Relaxed point defects in MgZrN2 (R-3m)

Each is one defect in a periodic cell, named by the atoms that it adds and removes. Nearby atoms may have rearranged, and its site needn't be the most stable one. Unless it was free, the lattice is the bulk crystal's, which may come from another functional.

Zr in place of one N atom (Mg15N29Zr16, charge +7), loosely relaxed in r2SCAN:
60
Lattice="4.8206 -6.494 -5.1274 3.2137 -7.4218 5.1274 -8.0343 -0.9277 -5.1274" pbc="T T T"
Zr -1.475 -8.414 -7.884
Zr -3.197 -5.45 -7.893
N -1.618 -10.166 -6.511
N -0.01 -7.457 -6.547
N -4.771 -4.698 -6.499
Mg -0.893 -6.177 -5.29
Mg -0.025 -9.248 -5.208
Mg 1.745 -6.515 -5.198
Mg -3.212 -3.757 -5.182
Mg 1.61 -11.933 -5.135
Mg 4.767 -6.551 -5.079
Zr -3.15 -7.315 -4.937
N -1.689 -8.286 -3.915
N 1.588 -13.937 -3.829
N -0.018 -11.135 -3.817
N 3.174 -11.118 -3.828
N 1.598 -8.351 -3.823
N 4.799 -8.319 -3.793
N -3.234 -5.641 -3.844
N 3.249 -5.608 -3.805
N 0.063 -5.543 -3.754
N -4.834 -2.806 -3.842
N -1.586 -2.796 -3.811
Zr 3.223 -12.992 -2.739
Zr 4.784 -10.198 -2.654
Zr 3.083 -7.508 -2.73
Zr 1.63 -4.665 -2.658
Zr -1.593 -4.621 -2.583
Zr -3.153 -1.866 -2.595
Zr -1.629 -10.221 -2.521
Zr 1.593 -10.213 -2.534
Zr -0.036 -7.403 -2.545
Zr -4.846 -4.651 -2.524
Zr -3.247 -7.425 -2.174
N 1.589 -12.117 -1.383
N 4.818 -12.088 -1.38
N -0.026 -9.279 -1.396
N 3.2 -9.259 -1.365
N 1.611 -6.527 -1.398
N -3.217 -3.727 -1.395
N -0.012 -3.702 -1.38
N -1.585 -0.928 -1.4
N -3.208 -9.317 -1.326
N -4.85 -6.472 -1.313
N -1.594 -6.489 -1.326
Mg 4.824 -8.952 -0.062
Mg 1.61 -8.339 -0.054
Mg 2.589 -5.293 -0.073
Mg -1.635 -2.822 -0.054
Mg 6.433 -11.204 -0.043
Mg 3.204 -11.109 -0.02
Mg -1.497 -8.401 -0.004
Mg -0.117 -5.543 -0.035
Mg 1.535 -2.742 -0.025
N 3.382 -7.294 1.151
N 0.037 -7.42 1.294
N 4.833 -10.272 1.364
N 1.519 -4.587 1.366
Zr 3.206 -9.339 2.583
Zr 1.529 -6.47 2.573

Zr in place of one N atom (Mg15N29Zr16, charge -1, atomic moments summing to 1.4 μB), loosely relaxed in r2SCAN:
60
Lattice="4.8206 -6.494 -5.1274 3.2137 -7.4218 5.1274 -8.0343 -0.9277 -5.1274" pbc="T T T"
Zr -1.636 -8.332 -7.625
Zr -3.2 -5.588 -7.625
N -1.574 -10.339 -6.491
N 0.15 -7.385 -6.477
N -4.921 -4.54 -6.472
Mg -1.039 -6.219 -5.312
Mg -1.531 -12.16 -5.136
Mg 1.571 -12.022 -5.09
Mg 0.014 -9.272 -5.148
Mg 3.201 -9.251 -5.136
Mg 1.747 -6.531 -5.143
Mg -3.206 -3.712 -5.147
Mg -6.478 -3.601 -5.137
Mg 4.806 -6.519 -5.027
Zr -3.227 -7.398 -4.85
N 3.197 -11.129 -3.853
N -1.619 -8.354 -3.878
N 1.621 -13.913 -3.787
N -0.003 -11.14 -3.807
N 4.816 -8.36 -3.787
N 1.609 -8.335 -3.815
N 3.217 -5.571 -3.79
N -3.217 -5.549 -3.842
N 0.04 -5.537 -3.806
N -4.797 -2.79 -3.807
N -1.578 -2.793 -3.81
Zr 3.242 -12.983 -2.667
Zr 4.802 -10.225 -2.656
Zr 1.603 -4.63 -2.657
Zr -1.573 -10.226 -2.581
Zr 1.597 -10.194 -2.599
Zr 0.033 -7.434 -2.591
Zr -4.836 -4.599 -2.58
Zr -1.616 -4.621 -2.572
Zr -3.248 -1.856 -2.607
Zr 3.239 -7.416 -2.474
Zr -3.217 -7.434 -2.23
N 4.848 -12.081 -1.372
N 1.689 -11.997 -1.352
N -0.002 -9.279 -1.357
N -3.219 -3.709 -1.36
N -0.033 -3.69 -1.363
N 3.196 -9.373 -1.34
N -3.218 -9.306 -1.278
N -4.851 -6.492 -1.283
N -1.599 -6.463 -1.3
N 1.466 -6.46 -1.346
N -1.565 -0.923 -1.34
Mg 4.871 -8.952 -0.176
Mg 2.651 -5.249 -0.184
Mg -0.108 -5.566 -0.06
Mg 3.198 -11.116 -0.048
Mg -1.581 -8.395 0.035
Mg 1.588 -8.353 -0.019
N 4.82 -10.26 1.312
N 0.008 -7.436 1.288
N 3.192 -7.409 1.292
N 1.539 -4.617 1.313
Zr 3.183 -9.276 2.564
Zr 1.607 -6.502 2.567

Zr in place of one N atom (Mg15N29Zr16, charge -3), loosely relaxed in r2SCAN:
60
Lattice="4.8206 -6.494 -5.1274 3.2137 -7.4218 5.1274 -8.0343 -0.9277 -5.1274" pbc="T T T"
Zr -3.209 -5.586 -7.815
Zr -1.671 -8.313 -7.623
N -1.623 -10.293 -6.484
N 0.231 -7.435 -6.5
N -4.844 -4.681 -6.394
Zr -3.189 -6.832 -5.448
Mg 0.025 -9.316 -5.164
Mg 1.835 -6.561 -5.153
Mg -0.835 -6.449 -5.189
Mg -3.223 -3.732 -5.163
Mg 3.21 -9.261 -5.131
Mg -6.461 -3.628 -5.12
Mg -7.991 -0.952 -5.125
N 1.663 -13.925 -3.889
N -0.008 -11.111 -3.92
N -1.609 -8.291 -3.938
N 3.19 -5.558 -3.879
N 3.169 -11.157 -3.831
N 1.601 -8.378 -3.838
N 4.809 -8.369 -3.806
N 0.08 -5.524 -3.755
N -4.787 -2.808 -3.844
N -1.551 -2.792 -3.822
N -3.232 -5.446 -3.722
Zr -3.255 -1.881 -2.656
Zr 3.195 -13.023 -2.64
Zr -1.58 -10.257 -2.599
Zr 1.592 -10.235 -2.607
Zr 4.792 -10.197 -2.575
Zr 0.048 -7.48 -2.593
Zr -3.2 -7.449 -2.613
Zr 1.654 -4.652 -2.61
Zr -4.832 -4.616 -2.575
Zr -1.617 -4.638 -2.583
Zr 3.254 -7.396 -2.471
N 4.824 -12.093 -1.367
N -0.011 -9.311 -1.362
N -4.84 -6.507 -1.367
N -1.648 -6.494 -1.37
N -3.207 -3.708 -1.359
N -1.538 -0.93 -1.356
N 1.632 -12.136 -1.272
N 3.165 -9.365 -1.319
N -3.22 -9.281 -1.342
N 1.39 -6.504 -1.341
N -0.02 -3.688 -1.346
Mg -3.251 -5.586 -0.052
Mg 6.453 -11.175 -0.042
Mg 3.215 -11.128 -0.025
Mg 4.836 -8.638 -0.049
Mg -1.642 -8.376 -0.033
Mg 1.586 -8.384 -0.027
Mg -0.197 -5.588 -0.047
Mg 2.484 -5.491 -0.048
N 3.203 -7.347 1.221
N 4.837 -10.235 1.288
N 0 -7.441 1.28
N 1.485 -4.611 1.355
Zr 3.217 -9.295 2.562
Zr 1.595 -6.502 2.584

Zr in place of one N atom (Mg15N29Zr16, charge +2, atomic moments summing to 0.6 μB), loosely relaxed in r2SCAN:
60
Lattice="4.8206 -6.494 -5.1274 3.2137 -7.4218 5.1274 -8.0343 -0.9277 -5.1274" pbc="T T T"
Zr -1.56 -8.37 -7.727
Zr -3.204 -5.563 -7.658
N -1.572 -10.283 -6.498
N 0.136 -7.398 -6.486
N -4.895 -4.558 -6.473
Mg -1.038 -6.251 -5.294
Mg 0.001 -9.26 -5.157
Mg 1.735 -6.519 -5.163
Mg -1.536 -12.155 -5.136
Mg 1.584 -11.981 -5.08
Mg -3.205 -3.724 -5.149
Mg 4.776 -6.531 -5.039
Zr -3.269 -7.368 -4.871
N -1.676 -8.318 -3.899
N 1.59 -13.939 -3.763
N -0.007 -11.15 -3.779
N 3.199 -11.128 -3.837
N 1.609 -8.34 -3.801
N 4.819 -8.315 -3.758
N -3.23 -5.583 -3.844
N 3.24 -5.594 -3.778
N 0.043 -5.54 -3.802
N -4.802 -2.792 -3.787
N -1.573 -2.803 -3.801
Zr 3.25 -12.987 -2.661
Zr 4.806 -10.224 -2.652
Zr 1.597 -4.637 -2.658
Zr -1.582 -10.239 -2.572
Zr 1.594 -10.209 -2.572
Zr 0.029 -7.431 -2.598
Zr -4.825 -4.618 -2.562
Zr -1.595 -4.608 -2.573
Zr -3.213 -1.861 -2.583
Zr 3.165 -7.446 -2.549
Zr -3.202 -7.434 -2.161
N 4.847 -12.07 -1.374
N 1.671 -12.023 -1.356
N -0.013 -9.269 -1.364
N 1.473 -6.463 -1.358
N -3.209 -3.723 -1.359
N -0.026 -3.69 -1.369
N -1.557 -0.914 -1.356
N -3.218 -9.292 -1.281
N 3.208 -9.32 -1.34
N -4.832 -6.493 -1.297
N -1.617 -6.473 -1.291
Mg 2.616 -5.244 -0.175
Mg 4.888 -8.942 -0.138
Mg -0.112 -5.571 -0.051
Mg 3.199 -11.118 -0.04
Mg -1.521 -8.406 0.034
Mg 1.594 -8.34 -0.027
Mg -1.623 -2.777 -0.014
Mg 1.554 -2.685 -0.024
N 4.827 -10.261 1.328
N 0.016 -7.433 1.298
N 3.218 -7.386 1.267
N 1.534 -4.603 1.33
Zr 3.187 -9.293 2.555
Zr 1.588 -6.494 2.558

Zr in place of one N atom (Mg15N29Zr16, charge +4, atomic moments summing to 0.5 μB), loosely relaxed in r2SCAN:
60
Lattice="4.8206 -6.494 -5.1274 3.2137 -7.4218 5.1274 -8.0343 -0.9277 -5.1274" pbc="T T T"
Zr -1.544 -8.382 -7.786
Zr -3.209 -5.521 -7.768
N -1.582 -10.271 -6.526
N 0.075 -7.426 -6.532
N -4.866 -4.585 -6.511
Mg -0.992 -6.256 -5.286
Mg -0.007 -9.264 -5.189
Mg 1.735 -6.521 -5.191
Mg -3.217 -3.738 -5.176
Mg 1.589 -11.956 -5.112
Mg 4.769 -6.541 -5.075
Zr -3.25 -7.366 -4.871
N -1.668 -8.309 -3.918
N -3.228 -5.6 -3.855
N 1.585 -13.94 -3.792
N -0.014 -11.143 -3.801
N 3.185 -11.127 -3.842
N 1.608 -8.346 -3.809
N 4.81 -8.32 -3.791
N 3.236 -5.591 -3.811
N 0.048 -5.541 -3.801
N -4.818 -2.802 -3.809
N -1.577 -2.795 -3.818
Zr 3.235 -12.993 -2.705
Zr 4.805 -10.223 -2.673
Zr 1.604 -4.641 -2.69
Zr -1.596 -10.234 -2.576
Zr 1.6 -10.2 -2.571
Zr 3.162 -7.451 -2.619
Zr 0.016 -7.424 -2.588
Zr -4.832 -4.625 -2.578
Zr -1.596 -4.616 -2.589
Zr -3.189 -1.869 -2.594
Zr -3.22 -7.426 -2.164
N 1.616 -12.091 -1.372
N 4.834 -12.08 -1.4
N -0.011 -9.274 -1.388
N 3.208 -9.283 -1.365
N 1.526 -6.487 -1.394
N -3.209 -3.726 -1.386
N -0.021 -3.695 -1.394
N -1.579 -0.924 -1.39
N -3.219 -9.3 -1.312
N -4.839 -6.492 -1.31
N -1.601 -6.48 -1.318
Mg 2.611 -5.241 -0.177
Mg 4.894 -8.953 -0.141
Mg -0.108 -5.565 -0.061
Mg 6.481 -11.221 -0.045
Mg 3.194 -11.122 -0.045
Mg -1.507 -8.415 0.01
Mg 1.601 -8.341 -0.047
Mg -1.627 -2.791 -0.039
Mg 1.549 -2.701 -0.043
N 3.269 -7.363 1.238
N 4.826 -10.259 1.32
N 0.027 -7.426 1.286
N 1.528 -4.601 1.315
Zr 1.57 -6.487 2.543
Zr 3.199 -9.311 2.55

Zr in place of one N atom (Mg15N29Zr16, charge +6, atomic moments summing to 0.4 μB), loosely relaxed in r2SCAN:
60
Lattice="4.8206 -6.494 -5.1274 3.2137 -7.4218 5.1274 -8.0343 -0.9277 -5.1274" pbc="T T T"
Zr -1.504 -8.4 -7.856
Zr -3.198 -5.483 -7.86
N -1.615 -10.189 -6.512
N 0.009 -7.451 -6.547
N -4.792 -4.676 -6.5
Mg -0.898 -6.186 -5.297
Mg -0.021 -9.253 -5.197
Mg 1.751 -6.518 -5.192
Mg -3.216 -3.758 -5.176
Mg 1.598 -11.938 -5.128
Mg 4.765 -6.55 -5.082
Zr -3.144 -7.313 -4.914
N -1.678 -8.293 -3.908
N 1.589 -13.937 -3.83
N -0.026 -11.14 -3.807
N 3.176 -11.123 -3.837
N 1.599 -8.345 -3.813
N 4.798 -8.325 -3.802
N -3.232 -5.617 -3.828
N 3.241 -5.603 -3.811
N 0.06 -5.538 -3.766
N -4.836 -2.804 -3.827
N -1.583 -2.793 -3.812
Zr 3.223 -12.991 -2.739
Zr 4.787 -10.203 -2.659
Zr 3.118 -7.491 -2.695
Zr 1.624 -4.663 -2.667
Zr -0.017 -7.41 -2.555
Zr -1.6 -4.623 -2.586
Zr -3.165 -1.868 -2.594
Zr -1.62 -10.235 -2.532
Zr 1.592 -10.207 -2.55
Zr -4.846 -4.64 -2.54
Zr -3.241 -7.423 -2.164
N 1.6 -12.111 -1.381
N 4.822 -12.089 -1.39
N -0.022 -9.281 -1.391
N 3.196 -9.28 -1.369
N 1.585 -6.517 -1.4
N -3.217 -3.724 -1.389
N -0.013 -3.699 -1.385
N -1.584 -0.925 -1.4
N -3.212 -9.314 -1.323
N -4.852 -6.476 -1.313
N -1.595 -6.488 -1.324
Mg 4.826 -8.943 -0.083
Mg 1.611 -8.342 -0.053
Mg 2.597 -5.298 -0.094
Mg 6.444 -11.203 -0.042
Mg 3.199 -11.108 -0.03
Mg -1.501 -8.408 0.001
Mg -0.117 -5.548 -0.045
Mg -1.633 -2.813 -0.047
Mg 1.539 -2.735 -0.026
N 3.364 -7.298 1.155
N 0.037 -7.422 1.291
N 4.828 -10.266 1.352
N 1.522 -4.592 1.351
Zr 3.207 -9.336 2.577
Zr 1.541 -6.474 2.563

Zr in place of one N atom (Mg15N29Zr16, charge -2, atomic moments summing to 0.7 μB), loosely relaxed in r2SCAN:
60
Lattice="4.8206 -6.494 -5.1274 3.2137 -7.4218 5.1274 -8.0343 -0.9277 -5.1274" pbc="T T T"
Mg -3.222 -7.445 -10.131
Zr -1.654 -8.32 -7.606
Zr -3.203 -5.611 -7.599
N -1.575 -10.34 -6.491
N 0.153 -7.388 -6.48
N -4.931 -4.539 -6.471
Mg -1.024 -6.217 -5.319
Mg -1.526 -12.155 -5.135
Mg 1.558 -12.031 -5.082
Mg 0.012 -9.277 -5.142
Mg 3.199 -9.242 -5.125
Mg 1.753 -6.539 -5.143
Mg -3.203 -3.713 -5.143
Mg -6.477 -3.599 -5.131
Zr -3.221 -7.383 -4.854
N 3.193 -11.126 -3.855
N -1.63 -8.346 -3.872
N 1.643 -13.909 -3.8
N -0.006 -11.126 -3.837
N 4.817 -8.373 -3.794
N 1.597 -8.336 -3.837
N -3.212 -5.554 -3.846
N 3.199 -5.555 -3.8
N 0.037 -5.537 -3.806
N -4.779 -2.802 -3.835
N -1.574 -2.792 -3.815
Zr 3.229 -12.983 -2.671
Zr 4.804 -10.219 -2.655
Zr 1.611 -4.632 -2.667
Zr -1.563 -10.233 -2.589
Zr 1.593 -10.193 -2.612
Zr 0.035 -7.446 -2.596
Zr -4.836 -4.594 -2.593
Zr -1.621 -4.619 -2.566
Zr -3.258 -1.857 -2.613
Zr 3.266 -7.404 -2.451
Zr -3.221 -7.443 -2.211
N 4.854 -12.088 -1.376
N 0.002 -9.285 -1.352
N -3.228 -3.708 -1.36
N -0.047 -3.687 -1.359
N 1.692 -11.992 -1.347
N 3.196 -9.374 -1.341
N -3.22 -9.312 -1.269
N -4.851 -6.491 -1.278
N -1.6 -6.461 -1.304
N 1.457 -6.459 -1.35
N -1.565 -0.929 -1.329
Mg 4.872 -8.949 -0.176
Mg 2.639 -5.249 -0.194
Mg 3.2 -11.114 -0.054
Mg -0.111 -5.569 -0.059
Mg -1.591 -8.395 0.043
Mg 1.598 -8.352 -0.012
N 4.818 -10.255 1.309
N 0.017 -7.441 1.28
N 3.211 -7.406 1.301
N 1.544 -4.623 1.307
Zr 3.179 -9.272 2.57
Zr 1.606 -6.503 2.575

Zr in place of one Mg atom (Mg14N30Zr16, charge +2), loosely relaxed in r2SCAN:
60
Lattice="4.8206 -6.494 -5.1274 3.2137 -7.4218 5.1274 -8.0343 -0.9277 -5.1274" pbc="T T T"
Zr -1.595 -8.355 -7.614
Zr -3.216 -5.544 -7.618
N -1.605 -10.211 -6.467
N 0.007 -7.417 -6.467
N -4.821 -4.634 -6.467
N -3.208 -7.42 -6.447
Mg 0.018 -9.282 -5.117
Mg -1.589 -6.478 -5.125
Mg 1.583 -6.49 -5.127
Mg -3.215 -3.691 -5.12
N 1.567 -13.938 -3.813
N -0.009 -11.131 -3.776
N 3.215 -11.133 -3.792
N -1.611 -8.353 -3.789
N 1.611 -8.347 -3.78
N 4.823 -8.302 -3.815
N -3.223 -5.56 -3.788
N 0.007 -5.56 -3.794
N 3.252 -5.584 -3.819
N -4.823 -2.782 -3.769
N -1.617 -2.773 -3.793
Zr 3.224 -12.977 -2.561
Zr -1.587 -10.209 -2.582
Zr 1.606 -10.2 -2.576
Zr 4.817 -10.217 -2.556
Zr -3.192 -7.409 -2.637
Zr 0 -7.42 -2.568
Zr -4.819 -4.62 -2.578
Zr -1.608 -4.641 -2.561
Zr 1.586 -4.632 -2.553
Zr -3.227 -1.864 -2.572
Zr 3.189 -7.432 -2.498
N 4.82 -12.058 -1.367
N -1.613 -6.493 -1.354
N 0.007 -3.708 -1.359
N 1.614 -12.066 -1.342
N -3.253 -9.257 -1.317
N -0.009 -9.28 -1.341
N 3.22 -9.279 -1.346
N -4.825 -6.536 -1.32
N 1.609 -6.487 -1.345
N -3.217 -3.707 -1.342
N -1.571 -0.904 -1.322
Mg 3.211 -11.148 -0.014
Mg 6.416 -11.115 -0.003
Mg 1.585 -8.362 -0.009
Mg 4.823 -8.356 -0.003
Mg -1.583 -8.349 -0.006
Mg -0.02 -5.558 -0.017
Mg 3.209 -5.556 -0.004
Mg -3.199 -5.545 -0.005
Mg -1.62 -2.802 -0.003
Mg 1.615 -2.797 -0.003
N 4.819 -10.206 1.332
N -0.009 -7.422 1.334
N 3.206 -7.42 1.311
N 1.603 -4.629 1.333
Zr 3.214 -9.295 2.484
Zr 1.596 -6.486 2.479
Zr 3.213 -7.419 5.122
